Relaxed point defects in IrPSb (P21/c)

Each is one defect in a periodic cell, named by the atoms that it adds and removes. Nearby atoms may have rearranged, and its site needn't be the most stable one. Unless it was free, the lattice is the bulk crystal's, which may come from another functional.

One interstitial Sb atom (Ir24P24Sb25, charge +3, atomic moments summing to 1.4 μB), loosely relaxed in r2SCAN+rVV10:
73
Lattice="1.3224 0 11.5588 8.676 -6.177 -5.6822 8.676 6.177 -5.6822" pbc="T T T"
P 15.968 0.818 -10.388
Sb 14.298 -0.78 -9.304
Ir 14.076 0.094 -6.803
P 16.214 -0.856 -6.62
Sb 13.048 -2.323 -6.435
Sb 10.462 -3.893 -4.919
Sb 10.46 2.329 -4.931
P 7.284 0.825 -4.712
Ir 9.459 -0.143 -4.588
P 13.507 0.829 -4.638
Ir 15.647 -0.126 -4.459
Ir 6.646 -3.223 -3.993
Ir 6.63 2.97 -3.988
Ir 12.847 -3.211 -3.924
P 8.809 -2.307 -3.874
Ir 12.846 2.964 -3.933
P 8.765 3.921 -3.847
Sb 5.605 -0.775 -3.643
Sb 11.847 -0.799 -3.6
Sb 9.317 0.961 -2.272
Sb 9.254 -5.506 -2.034
Sb 15.458 0.759 -1.95
P 6.077 -3.957 -1.83
P 12.342 -3.988 -1.783
P 6.024 2.274 -1.825
P 12.309 2.265 -1.774
Ir 8.283 -3.141 -1.72
Ir 8.2 3.216 -1.653
Ir 11.666 0.117 -1.097
Ir 5.279 0.167 -1.118
Sb 7.544 -0.879 -1.047
Ir 17.846 0.089 -0.988
P 13.81 -0.854 -0.878
Sb 4.381 -2.321 -0.759
Sb 10.655 -2.445 -0.71
Sb 10.608 3.856 -0.685
P 9.677 0.068 0.187
Sb 7.991 -3.902 0.827
Sb 8.001 2.326 0.876
Sb 14.249 2.337 0.934
Ir 0.759 -0.136 1.142
P 4.786 0.84 1.061
P 11.294 1.064 1.181
Ir 13.204 -0.114 1.287
Ir 6.882 -0.108 1.352
Ir 10.401 -3.255 1.819
Ir 10.427 3.031 1.843
P 6.296 -2.278 1.934
P 6.305 3.925 1.942
P 12.547 -2.27 1.985
P 12.582 3.95 2.01
Sb 3.153 -0.789 2.106
Sb 9.373 5.421 2.188
Sb 9.198 -1.027 2.386
Sb 6.765 0.779 3.796
Sb 13.018 0.766 3.822
P 9.844 -3.962 4.006
P 9.838 2.263 4.003
Ir 5.766 -3.004 4.103
Ir 11.975 -2.993 4.138
Ir 5.763 3.197 4.107
Ir 11.989 3.195 4.154
Ir 2.975 0.076 4.623
Ir 9.189 0.112 4.696
P 5.119 -0.86 4.817
P 11.344 -0.858 4.834
Sb 8.165 -2.358 5.087
Sb 8.162 3.849 5.064
Sb 5.546 2.316 6.611
P 2.389 0.803 6.787
Ir 4.534 -0.112 6.971
Sb 4.271 0.766 9.453
P 2.643 -0.853 10.54

One interstitial Sb atom (Ir24P24Sb25, charge +5), loosely relaxed in r2SCAN+rVV10:
73
Lattice="1.3224 0 11.5588 8.676 -6.177 -5.6822 8.676 6.177 -5.6822" pbc="T T T"
P 15.998 0.797 -10.404
Sb 14.319 -0.778 -9.325
Ir 14.098 0.084 -6.807
P 16.232 -0.88 -6.624
Sb 12.982 -2.262 -6.395
Sb 10.468 -3.921 -4.928
Sb 10.5 2.284 -4.919
P 7.322 0.794 -4.702
P 13.534 0.835 -4.645
Ir 9.478 -0.159 -4.549
Ir 15.678 -0.118 -4.459
Ir 6.676 -3.251 -4.009
Ir 6.644 2.948 -4.023
Ir 12.857 -3.226 -3.923
P 8.832 -2.336 -3.88
Ir 12.892 2.968 -3.934
P 8.795 3.887 -3.876
P 14.864 -2.118 -3.735
Sb 5.651 -0.816 -3.647
Sb 11.87 -0.791 -3.565
Sb 9.473 0.846 -2.156
Sb 9.291 -5.57 -2.032
P 5.813 2.386 -1.995
P 6.12 -4 -1.861
Sb 15.496 0.749 -1.942
P 12.339 -4.01 -1.766
Ir 8.335 -3.232 -1.737
P 12.335 2.224 -1.747
Ir 8.211 3.178 -1.704
Ir 11.698 0.068 -1.06
Ir 5.376 0.164 -1.092
Sb 7.674 -1.027 -0.977
Ir 17.889 0.075 -1.004
P 13.834 -0.867 -0.866
Sb 4.427 -2.362 -0.771
Sb 10.715 -2.414 -0.711
Sb 10.607 3.792 -0.649
P 7.314 1.439 -0.549
Sb 8.07 -3.921 0.845
Sb 14.266 2.28 0.924
Ir 0.784 -0.168 1.138
P 4.767 0.802 1.105
P 11.108 0.809 1.12
Ir 6.975 -0.077 1.317
Ir 13.243 -0.14 1.284
Sb 7.968 2.415 1.732
Ir 10.444 -3.236 1.802
Ir 10.466 2.953 1.851
P 6.368 -2.288 1.952
P 12.582 -2.271 1.981
P 12.604 3.893 1.986
Sb 3.159 -0.836 2.127
Sb 9.452 -0.818 2.197
Sb 9.442 5.421 2.177
Sb 13.029 0.74 3.781
Sb 6.784 0.665 3.888
P 9.864 -3.964 3.972
Ir 5.793 -3.017 4.096
Ir 12 -3.012 4.139
P 9.917 2.202 4.082
Ir 5.806 3.164 4.087
Ir 12.031 3.17 4.152
Ir 2.988 0.036 4.63
Ir 9.216 0.055 4.705
P 5.076 -0.945 4.838
P 11.357 -0.876 4.845
Sb 8.207 -2.378 5.053
Sb 8.206 3.845 5.068
Sb 5.551 2.288 6.586
P 2.434 0.812 6.781
Ir 4.573 -0.153 6.973
Sb 4.293 0.74 9.449
P 2.674 -0.881 10.536

One interstitial Sb atom (Ir24P24Sb25, charge -1), loosely relaxed in r2SCAN+rVV10:
73
Lattice="1.3224 0 11.5588 8.676 -6.177 -5.6822 8.676 6.177 -5.6822" pbc="T T T"
P 16.023 0.791 -10.371
Sb 14.373 -0.816 -9.312
Ir 14.149 0.05 -6.795
P 16.32 -0.887 -6.592
Sb 13.027 -2.29 -6.337
Sb 10.498 -3.914 -4.874
Sb 10.526 2.287 -4.858
P 7.379 0.788 -4.687
P 13.576 0.806 -4.618
Ir 9.53 -0.151 -4.489
Ir 15.709 -0.155 -4.444
Ir 6.717 2.928 -4.1
Ir 6.698 -3.25 -3.993
Ir 12.876 -3.243 -3.887
Ir 12.927 2.952 -3.917
P 8.854 -2.313 -3.795
P 8.837 3.87 -3.795
Sb 11.912 -0.813 -3.527
P 5.106 2.151 -2.622
Sb 9.309 -5.499 -2.009
Sb 9.379 0.807 -2.041
Sb 15.493 0.727 -1.941
P 6.122 -3.979 -1.822
P 12.33 -3.983 -1.746
Ir 8.297 -3.137 -1.662
P 12.373 2.207 -1.741
Ir 8.38 3.165 -1.593
Ir 5.209 0.143 -1.298
Ir 17.865 0.046 -0.981
Ir 11.711 0.072 -1.032
P 6.34 2.271 -0.956
P 13.843 -0.875 -0.863
Sb 4.438 -2.335 -0.761
Sb 7.55 -0.829 -0.85
Sb 10.669 -2.377 -0.679
Sb 10.73 3.803 -0.647
Sb 8.05 -3.9 0.881
P 4.954 0.741 1.046
Sb 8.127 2.253 1.023
Sb 14.296 2.271 0.953
P 11.147 0.785 1.148
Ir 0.812 -0.163 1.165
Ir 13.289 -0.153 1.318
Ir 7.11 -0.121 1.562
Ir 10.443 -3.241 1.827
Ir 10.511 2.931 1.862
P 6.367 3.883 1.946
P 6.418 -2.264 2.012
P 12.581 -2.279 2.013
P 12.627 3.87 2.023
Sb 3.24 -0.798 2.117
Sb 9.433 5.355 2.193
Sb 9.506 -0.818 2.259
Sb 13.072 0.725 3.815
Sb 6.85 0.742 3.916
P 9.848 -3.978 3.997
P 9.912 2.185 4.017
Ir 5.825 -3.039 4.148
Ir 5.799 3.181 4.097
Ir 11.965 -3.017 4.186
Ir 12.046 3.133 4.201
Ir 3.017 0.045 4.629
Ir 9.289 0.059 4.745
P 5.162 -0.9 4.84
P 11.404 -0.879 4.896
P 11.309 5.231 4.899
Sb 8.211 3.799 5.019
Sb 8.232 -2.363 5.076
Sb 5.51 2.269 6.513
P 2.401 0.788 6.792
Ir 4.523 -0.174 6.97
Sb 6.955 -0.823 7.862
Sb 4.134 0.683 9.456

One interstitial Sb atom (Ir24P24Sb25, charge -3), loosely relaxed in r2SCAN+rVV10:
73
Lattice="1.3224 0 11.5588 8.676 -6.177 -5.6822 8.676 6.177 -5.6822" pbc="T T T"
P 15.973 0.863 -10.383
Ir 13.986 0.129 -7.018
Sb 12.882 -2.267 -6.658
P 16.198 -0.724 -6.613
Sb 10.331 -3.845 -4.963
Sb 10.482 2.31 -4.901
P 7.3 0.847 -4.699
P 13.653 0.779 -4.72
Ir 9.452 -0.105 -4.532
Ir 15.868 -0.071 -4.254
Ir 12.617 -3.269 -4.02
Ir 6.618 -3.171 -4.026
Ir 6.645 2.969 -3.975
Ir 12.867 2.945 -3.943
P 8.759 -2.233 -3.836
P 8.813 3.927 -3.809
Sb 11.886 -0.776 -3.611
Sb 5.635 -0.747 -3.638
Sb 9.242 -5.39 -2.019
Sb 9.237 0.77 -2.045
P 6.034 -3.93 -1.882
P 12.314 -3.901 -1.81
Sb 15.496 0.802 -1.849
P 12.3 2.247 -1.785
P 6.081 2.303 -1.782
Ir 8.199 -2.977 -1.664
Ir 8.337 3.229 -1.691
Ir 5.398 0.127 -1.16
Ir 11.623 0.111 -1.096
Ir 17.933 0.163 -0.96
P 7.524 -0.839 -0.946
P 13.765 -0.818 -0.861
Sb 4.416 -2.316 -0.761
Sb 10.621 -2.325 -0.747
Sb 10.669 3.876 -0.696
Sb 8.294 2.084 0.754
Sb 8.004 -3.842 0.863
Sb 14.223 2.332 0.924
Sb 6.191 3.741 0.935
P 4.783 0.795 1.017
P 11.086 0.827 1.105
Ir 0.766 -0.098 1.169
Ir 6.999 -0.133 1.269
Ir 13.191 -0.092 1.271
Ir 10.388 -3.172 1.756
Ir 10.523 2.98 1.819
P 6.32 -2.26 1.932
P 12.536 -2.23 1.95
P 12.617 3.953 2
Sb 3.157 -0.802 2.108
Sb 9.39 -0.775 2.183
Sb 15.61 -0.762 2.16
Sb 9.61 5.466 2.204
P 7.421 4.111 2.904
Sb 6.769 0.821 3.738
Sb 12.944 0.797 3.76
P 9.786 -3.895 3.945
P 9.864 2.261 3.979
Ir 5.762 -2.965 4.112
Ir 11.876 -2.953 4.095
Ir 12.025 3.224 4.174
Ir 5.752 3.228 4.255
Ir 2.98 0.121 4.606
Ir 9.159 0.128 4.67
P 5.125 -0.811 4.791
P 11.281 -0.808 4.831
Sb 8.146 -2.288 5.043
Sb 8.315 3.904 5.211
P 2.457 0.905 6.747
Sb 5.568 2.336 6.666
Ir 4.578 -0.077 6.971
Sb 4.33 0.803 9.465
P 2.705 -0.812 10.559

One interstitial Sb atom (Ir24P24Sb25, charge +2, atomic moments summing to 0.7 μB), loosely relaxed in r2SCAN+rVV10:
73
Lattice="1.3224 0 11.5588 8.676 -6.177 -5.6822 8.676 6.177 -5.6822" pbc="T T T"
P 15.969 0.818 -10.385
Sb 14.306 -0.782 -9.3
Ir 14.079 0.097 -6.8
P 16.218 -0.861 -6.616
Sb 13.052 -2.324 -6.435
Sb 10.459 -3.887 -4.918
Sb 10.457 2.326 -4.932
P 7.29 0.823 -4.712
Ir 9.467 -0.138 -4.608
P 13.505 0.826 -4.634
Ir 15.646 -0.13 -4.457
Ir 6.649 -3.224 -3.994
Ir 6.63 2.968 -3.994
Ir 12.844 -3.205 -3.924
P 8.811 -2.297 -3.87
Ir 12.838 2.958 -3.928
P 8.767 3.919 -3.849
Sb 5.609 -0.778 -3.639
Sb 11.845 -0.799 -3.594
Sb 9.318 0.935 -2.274
Sb 9.25 -5.5 -2.035
Sb 15.455 0.756 -1.95
P 6.079 -3.951 -1.827
P 12.329 -3.979 -1.778
P 6.026 2.267 -1.827
P 12.3 2.266 -1.765
Ir 8.281 -3.129 -1.716
Ir 8.203 3.208 -1.66
Ir 11.672 0.114 -1.092
Ir 5.262 0.163 -1.12
Sb 7.549 -0.856 -1.037
Ir 17.844 0.087 -0.99
P 13.812 -0.857 -0.874
Sb 4.379 -2.32 -0.754
Sb 10.655 -2.419 -0.706
Sb 10.607 3.86 -0.685
P 9.667 0.129 0.225
Sb 7.99 -3.901 0.83
Sb 8.016 2.292 0.869
Sb 14.257 2.334 0.935
Ir 0.756 -0.137 1.141
P 4.771 0.839 1.058
P 11.316 1.074 1.17
Ir 13.225 -0.113 1.293
Ir 6.85 -0.118 1.366
Ir 10.405 -3.257 1.817
Ir 10.44 3.045 1.847
P 6.289 -2.287 1.936
P 6.313 3.914 1.938
P 12.546 -2.266 1.979
P 12.592 3.949 2.011
Sb 3.149 -0.789 2.108
Sb 9.376 5.423 2.184
Sb 9.187 -1.031 2.367
Sb 6.763 0.776 3.798
Sb 13.022 0.766 3.822
P 9.843 -3.96 4.004
P 9.838 2.255 3.994
Ir 5.762 -3.007 4.106
Ir 11.979 -2.997 4.134
Ir 5.76 3.193 4.106
Ir 11.99 3.194 4.156
Ir 2.973 0.076 4.618
Ir 9.187 0.107 4.693
P 5.116 -0.862 4.817
P 11.344 -0.862 4.82
Sb 8.164 -2.359 5.085
Sb 8.163 3.844 5.056
Sb 5.545 2.314 6.61
P 2.392 0.805 6.78
Ir 4.538 -0.114 6.97
Sb 4.266 0.763 9.449
P 2.638 -0.854 10.536

One interstitial Sb atom (Ir24P24Sb25, charge +4, atomic moments summing to 0.8 μB), loosely relaxed in r2SCAN+rVV10:
73
Lattice="1.3224 0 11.5588 8.676 -6.177 -5.6822 8.676 6.177 -5.6822" pbc="T T T"
P 15.999 0.801 -10.407
Sb 14.319 -0.779 -9.331
Ir 14.099 0.082 -6.811
P 16.239 -0.871 -6.644
Sb 12.991 -2.27 -6.397
Sb 10.469 -3.913 -4.924
Sb 10.498 2.286 -4.93
P 7.32 0.801 -4.705
P 13.535 0.821 -4.645
Ir 9.478 -0.156 -4.545
Ir 15.682 -0.137 -4.466
Ir 6.673 -3.243 -4.008
Ir 6.639 2.955 -4.046
Ir 12.863 -3.232 -3.926
P 8.829 -2.328 -3.872
Ir 12.885 2.95 -3.934
P 8.797 3.896 -3.905
P 14.896 -2.157 -3.734
Sb 5.652 -0.806 -3.638
Sb 11.871 -0.801 -3.565
Sb 9.473 0.865 -2.154
Sb 9.29 -5.554 -2.04
P 5.841 2.386 -1.987
P 6.12 -3.993 -1.855
Sb 15.49 0.742 -1.95
P 12.334 -4.008 -1.765
Ir 8.239 3.226 -1.761
Ir 8.328 -3.213 -1.731
P 12.328 2.223 -1.747
Ir 11.698 0.068 -1.061
Ir 5.386 0.175 -1.094
Ir 17.888 0.075 -1.011
Sb 7.688 -0.997 -0.934
P 13.828 -0.87 -0.868
Sb 4.43 -2.354 -0.766
Sb 10.711 -2.411 -0.708
Sb 10.599 3.797 -0.66
P 7.323 1.511 -0.533
Sb 8.06 -3.929 0.846
Sb 14.266 2.278 0.927
Ir 0.786 -0.16 1.126
P 4.773 0.785 1.116
P 11.104 0.805 1.115
Ir 13.241 -0.14 1.286
Ir 6.946 -0.125 1.378
Sb 7.996 2.341 1.731
Ir 10.436 -3.237 1.805
Ir 10.472 2.95 1.842
P 6.356 -2.312 1.957
P 12.579 -2.273 1.983
P 12.607 3.892 1.985
Sb 3.153 -0.843 2.126
Sb 9.443 -0.822 2.205
Sb 9.439 5.409 2.171
Sb 13.03 0.741 3.78
Sb 6.775 0.667 3.907
P 9.863 -3.963 3.974
Ir 5.786 -3.029 4.102
Ir 11.998 -3.007 4.141
P 9.916 2.202 4.07
Ir 5.784 3.165 4.098
Ir 12.031 3.171 4.147
Ir 2.985 0.036 4.629
Ir 9.219 0.054 4.708
P 5.077 -0.948 4.846
P 11.359 -0.873 4.849
Sb 8.203 -2.378 5.051
Sb 8.198 3.843 5.052
Sb 5.545 2.289 6.592
P 2.427 0.81 6.783
Ir 4.565 -0.152 6.98
Sb 4.302 0.749 9.453
P 2.678 -0.876 10.528

One interstitial Sb atom (Ir24P24Sb25, charge -2, atomic moments summing to 0.8 μB), loosely relaxed in r2SCAN+rVV10:
73
Lattice="1.3224 0 11.5588 8.676 -6.177 -5.6822 8.676 6.177 -5.6822" pbc="T T T"
P 15.972 0.863 -10.381
Ir 13.983 0.127 -7.016
Sb 12.888 -2.264 -6.652
P 16.196 -0.729 -6.612
Sb 10.334 -3.846 -4.96
Sb 10.485 2.31 -4.901
P 7.297 0.845 -4.699
P 13.656 0.782 -4.72
Ir 9.445 -0.103 -4.543
Ir 15.872 -0.067 -4.251
Ir 12.613 -3.263 -3.998
Ir 6.619 -3.172 -4.021
Ir 6.647 2.967 -3.966
Ir 12.878 2.95 -3.947
P 8.758 -2.233 -3.838
P 8.815 3.926 -3.811
Sb 11.877 -0.768 -3.61
Sb 5.636 -0.75 -3.631
Sb 9.238 0.766 -2.052
Sb 9.243 -5.397 -2.014
P 6.039 -3.936 -1.879
P 12.307 -3.903 -1.798
Sb 15.498 0.804 -1.848
P 12.297 2.249 -1.786
P 6.075 2.286 -1.801
Ir 8.205 -2.981 -1.667
Ir 8.306 3.213 -1.683
Ir 5.406 0.122 -1.136
Ir 11.625 0.112 -1.095
P 7.538 -0.844 -0.958
Ir 17.935 0.161 -0.957
P 13.768 -0.819 -0.864
Sb 4.418 -2.328 -0.762
Sb 10.623 -2.323 -0.741
Sb 10.662 3.877 -0.699
Sb 8.283 2.101 0.744
Sb 8.011 -3.841 0.862
Sb 14.224 2.33 0.92
P 4.769 0.801 1.022
Sb 6.177 3.762 0.964
P 11.081 0.83 1.101
Ir 0.766 -0.098 1.174
Ir 6.981 -0.123 1.239
Ir 13.185 -0.092 1.265
Ir 10.395 -3.167 1.762
Ir 10.521 2.984 1.813
P 6.327 -2.258 1.93
P 12.538 -2.226 1.952
P 12.619 3.953 1.999
Sb 3.156 -0.805 2.114
Sb 9.384 -0.772 2.178
Sb 15.606 -0.759 2.159
Sb 9.621 5.476 2.207
P 7.444 4.116 2.899
Sb 6.759 0.808 3.728
Sb 12.943 0.796 3.755
P 9.791 -3.896 3.948
P 9.871 2.261 3.982
Ir 5.759 -2.966 4.106
Ir 11.886 -2.959 4.096
Ir 5.755 3.227 4.235
Ir 12.021 3.221 4.171
Ir 2.98 0.121 4.614
Ir 9.153 0.13 4.669
P 5.122 -0.818 4.79
P 11.281 -0.81 4.825
Sb 8.146 -2.292 5.045
Sb 8.317 3.902 5.214
P 2.465 0.912 6.749
Sb 5.57 2.343 6.655
Ir 4.585 -0.077 6.966
Sb 4.333 0.795 9.467
P 2.705 -0.815 10.564

One interstitial P atom (Ir24P25Sb24, charge +1), loosely relaxed in r2SCAN+rVV10:
73
Lattice="1.3224 0 11.5588 8.676 -6.177 -5.6822 8.676 6.177 -5.6822" pbc="T T T"
P 15.977 0.851 -10.388
Sb 14.304 -0.761 -9.326
Ir 14.088 0.125 -6.834
P 16.272 -0.805 -6.707
Sb 12.996 -2.311 -6.551
Sb 10.422 -3.843 -4.92
Sb 10.471 2.32 -4.908
P 7.302 0.836 -4.696
P 13.529 0.849 -4.664
Ir 9.451 -0.103 -4.535
Ir 15.692 -0.104 -4.506
Ir 6.638 -3.189 -4.001
Ir 12.788 -3.203 -3.964
Ir 6.655 2.963 -3.955
Ir 12.874 2.981 -3.944
P 8.78 -2.239 -3.834
P 8.814 3.932 -3.845
Sb 5.63 -0.765 -3.631
Sb 11.858 -0.772 -3.57
Sb 9.269 -5.381 -2.043
Sb 9.252 0.758 -2.043
Sb 15.47 0.797 -1.944
P 6.072 -3.915 -1.836
P 12.311 -3.911 -1.768
P 6.092 2.247 -1.818
P 12.303 2.253 -1.775
Ir 8.221 -2.976 -1.662
Ir 8.275 3.193 -1.698
Ir 5.417 0.113 -1.124
Ir 11.642 0.113 -1.065
P 7.56 -0.837 -0.959
Ir 17.879 0.132 -1.002
P 13.779 -0.817 -0.853
Sb 4.406 -2.317 -0.764
Sb 10.635 -2.318 -0.715
Sb 10.658 3.865 -0.71
Sb 8.128 2.224 0.736
Sb 8.014 -3.834 0.847
Sb 14.236 2.335 0.914
P 4.811 0.825 1.032
Ir 0.77 -0.094 1.138
P 11.082 0.841 1.106
P 6.148 3.801 1.066
Ir 6.985 -0.095 1.221
Ir 13.22 -0.088 1.294
Ir 10.414 -3.174 1.786
Ir 10.467 2.986 1.795
P 6.337 -2.241 1.92
P 12.551 -2.227 1.978
P 12.589 3.939 1.985
Sb 3.165 -0.774 2.108
Sb 9.394 -0.759 2.179
Sb 9.516 5.454 2.164
P 7.273 4.119 2.74
Sb 6.774 0.783 3.739
Sb 13.004 0.781 3.79
P 9.826 -3.908 3.965
P 9.859 2.259 3.981
Ir 5.771 -2.969 4.082
Ir 11.947 -2.972 4.129
Ir 5.754 3.217 4.213
Ir 12.004 3.204 4.154
Ir 2.979 0.113 4.61
Ir 9.183 0.123 4.683
P 5.12 -0.831 4.798
P 11.323 -0.829 4.85
Sb 8.167 -2.307 5.052
Sb 8.252 3.873 5.191
Sb 5.568 2.332 6.66
P 2.441 0.898 6.751
Ir 4.563 -0.094 6.966
Sb 4.333 0.776 9.471
P 2.675 -0.829 10.539

One interstitial P atom (Ir24P25Sb24, charge -1), loosely relaxed in r2SCAN+rVV10:
73
Lattice="1.3224 0 11.5588 8.676 -6.177 -5.6822 8.676 6.177 -5.6822" pbc="T T T"
P 15.984 0.848 -10.405
Sb 14.329 -0.748 -9.317
Ir 14.107 0.108 -6.804
P 16.255 -0.84 -6.603
Sb 13.093 -2.323 -6.419
Sb 10.473 -3.854 -4.852
Sb 10.487 2.355 -4.894
P 7.319 0.854 -4.693
P 13.534 0.827 -4.638
Ir 9.463 -0.083 -4.509
Ir 15.666 -0.111 -4.454
Ir 6.654 -3.182 -3.982
Ir 6.664 2.992 -3.984
Ir 12.894 -3.195 -3.901
Ir 12.917 2.947 -3.898
P 8.793 -2.22 -3.792
P 8.805 3.946 -3.771
Sb 5.658 -0.761 -3.625
Sb 11.864 -0.766 -3.554
Sb 9.26 0.778 -2.003
Sb 15.456 0.769 -1.953
Sb 9.263 -5.383 -1.897
P 6.078 -3.908 -1.812
P 6.102 2.269 -1.811
P 12.312 -3.914 -1.73
P 12.325 2.238 -1.731
Ir 8.233 -2.966 -1.622
Ir 8.244 3.196 -1.626
Ir 5.496 0.135 -1.131
Ir 17.812 0.124 -1.055
Ir 11.656 0.106 -1.046
P 7.608 -0.828 -0.93
P 13.804 -0.834 -0.872
Sb 4.383 -2.278 -0.727
Sb 10.642 -2.314 -0.674
Sb 10.645 3.855 -0.668
P 2.715 -0.136 0.163
Sb 8.033 -3.859 0.876
Sb 8.034 2.325 0.871
Sb 14.266 2.316 0.928
P 4.933 0.848 1.106
P 11.097 0.838 1.125
Ir 7.073 -0.106 1.237
Ir 13.239 -0.11 1.294
Ir 0.676 -0.05 1.407
Ir 10.441 -3.183 1.83
Ir 10.433 2.982 1.805
P 6.39 -2.258 1.938
P 6.357 3.927 1.938
P 12.584 -2.24 1.999
P 12.601 3.921 1.964
Sb 9.442 -0.764 2.201
Sb 9.396 5.407 2.157
Sb 3.328 -0.878 2.358
Sb 6.821 0.783 3.736
Sb 13.033 0.765 3.799
P 9.844 -3.922 3.989
P 9.864 2.251 3.982
Ir 5.799 -2.985 4.107
Ir 5.791 3.207 4.11
Ir 12.013 3.171 4.118
Ir 11.997 -2.964 4.172
Ir 2.992 0.135 4.699
Ir 9.212 0.114 4.7
P 5.171 -0.834 4.812
P 11.358 -0.827 4.889
Sb 8.199 -2.317 5.072
Sb 8.202 3.872 5.066
Sb 5.593 2.343 6.603
P 2.427 0.845 6.835
Ir 4.599 -0.107 6.932
Sb 4.394 0.874 9.336
P 2.621 -0.849 10.326

One interstitial P atom (Ir24P25Sb24, charge -3), loosely relaxed in r2SCAN+rVV10:
73
Lattice="1.3224 0 11.5588 8.676 -6.177 -5.6822 8.676 6.177 -5.6822" pbc="T T T"
P 16.047 0.827 -10.421
Sb 14.359 -0.737 -9.324
Ir 14.111 0.107 -6.811
P 16.254 -0.846 -6.6
Sb 13.096 -2.334 -6.437
Sb 10.5 -3.861 -4.855
Sb 10.492 2.347 -4.869
P 7.323 0.857 -4.697
P 13.528 0.835 -4.644
Ir 9.468 -0.088 -4.477
Ir 15.655 -0.109 -4.457
Ir 6.677 -3.192 -4.008
Ir 6.673 3.004 -4.006
Ir 12.907 -3.195 -3.921
Ir 12.914 2.963 -3.911
P 8.804 -2.23 -3.77
P 8.821 3.934 -3.757
Sb 11.87 -0.774 -3.551
Sb 9.209 0.742 -1.961
Sb 15.419 0.775 -1.961
Sb 9.255 -5.376 -1.898
P 6.08 2.25 -1.856
P 6.074 -3.907 -1.828
P 12.307 -3.911 -1.751
P 12.313 2.244 -1.745
Ir 8.209 -2.956 -1.6
Ir 8.233 3.184 -1.613
Ir 5.388 0.132 -1.324
Ir 17.758 0.126 -1.102
Ir 11.641 0.109 -1.039
P 13.789 -0.832 -0.874
Sb 4.38 -2.266 -0.754
P 7.488 -0.791 -0.846
Sb 10.624 -2.311 -0.679
Sb 10.637 3.85 -0.677
P 2.837 -0.076 0.083
Sb 8.025 -3.845 0.891
Sb 8.03 2.301 0.899
Sb 14.274 2.322 0.939
P 5.02 0.823 1.038
P 11.116 0.839 1.138
Ir 13.262 -0.102 1.299
Ir 0.769 -0.078 1.41
Ir 7.177 -0.116 1.414
Ir 10.451 -3.19 1.823
Ir 10.436 2.981 1.806
P 6.358 3.922 1.948
P 6.416 -2.232 1.981
P 12.592 -2.236 2.003
P 12.593 3.92 1.986
Sb 9.384 5.399 2.142
Sb 9.508 -0.772 2.234
Sb 3.341 -0.844 2.322
Sb 6.839 0.793 3.807
Sb 13.038 0.773 3.809
P 9.826 -3.927 3.973
P 9.863 2.253 3.988
Ir 5.783 -2.985 4.125
Ir 5.784 3.207 4.137
Ir 12.001 3.173 4.145
Ir 11.991 -2.954 4.17
Ir 2.988 0.133 4.681
Ir 9.248 0.118 4.724
P 5.163 -0.832 4.818
P 11.372 -0.823 4.907
Sb 8.194 3.877 5.05
Sb 8.203 -2.316 5.061
Sb 5.587 2.337 6.615
P 2.399 0.838 6.813
Ir 4.552 -0.119 6.924
Sb 6.964 -0.775 7.854
Sb 4.31 0.874 9.307
P 2.565 -0.855 10.419

One interstitial P atom (Ir24P25Sb24, charge -2, atomic moments summing to 0.8 μB), loosely relaxed in r2SCAN+rVV10:
73
Lattice="1.3224 0 11.5588 8.676 -6.177 -5.6822 8.676 6.177 -5.6822" pbc="T T T"
P 16.017 0.837 -10.409
Sb 14.342 -0.744 -9.319
Ir 14.11 0.109 -6.807
P 16.255 -0.84 -6.602
Sb 13.095 -2.324 -6.429
Sb 10.48 -3.852 -4.855
Sb 10.485 2.35 -4.887
P 7.32 0.855 -4.697
P 13.529 0.827 -4.642
Ir 9.467 -0.086 -4.498
Ir 15.66 -0.112 -4.452
Ir 6.666 -3.187 -3.991
Ir 6.665 2.995 -3.991
Ir 12.889 -3.195 -3.92
Ir 12.905 2.949 -3.904
P 8.799 -2.225 -3.785
P 8.812 3.939 -3.767
Sb 5.659 -0.762 -3.642
Sb 11.865 -0.772 -3.555
Sb 9.255 0.774 -1.993
Sb 15.436 0.772 -1.955
Sb 9.262 -5.38 -1.891
P 6.076 -3.907 -1.819
P 6.109 2.267 -1.824
P 12.314 -3.911 -1.74
P 12.323 2.243 -1.736
Ir 8.231 -2.961 -1.615
Ir 8.248 3.197 -1.618
Ir 5.503 0.133 -1.18
Ir 17.783 0.129 -1.073
Ir 11.651 0.112 -1.048
P 7.594 -0.821 -0.914
P 13.798 -0.833 -0.869
Sb 4.381 -2.268 -0.732
Sb 10.644 -2.313 -0.679
Sb 10.649 3.854 -0.664
P 2.754 -0.127 0.12
Sb 8.023 -3.857 0.88
Sb 8.029 2.321 0.88
Sb 14.27 2.316 0.931
P 4.93 0.838 1.088
P 11.103 0.838 1.125
Ir 7.093 -0.114 1.268
Ir 13.246 -0.108 1.302
Ir 0.729 -0.061 1.414
Ir 10.435 -3.185 1.825
Ir 10.436 2.979 1.804
P 6.386 -2.252 1.946
P 6.35 3.923 1.947
P 12.583 -2.239 2.002
P 12.604 3.919 1.979
Sb 9.45 -0.766 2.205
Sb 9.391 5.402 2.153
Sb 3.31 -0.87 2.353
Sb 6.821 0.788 3.746
Sb 13.034 0.764 3.805
P 9.835 -3.921 3.983
P 9.861 2.252 3.984
Ir 5.795 -2.98 4.114
Ir 5.793 3.207 4.13
Ir 12.009 3.165 4.128
Ir 11.995 -2.957 4.17
Ir 2.992 0.135 4.701
Ir 9.217 0.115 4.701
P 5.167 -0.829 4.819
P 11.357 -0.824 4.894
Sb 8.199 -2.313 5.07
Sb 8.201 3.876 5.061
Sb 5.59 2.339 6.612
P 2.42 0.843 6.838
Ir 4.588 -0.11 6.942
Sb 4.379 0.88 9.34
P 2.59 -0.855 10.342
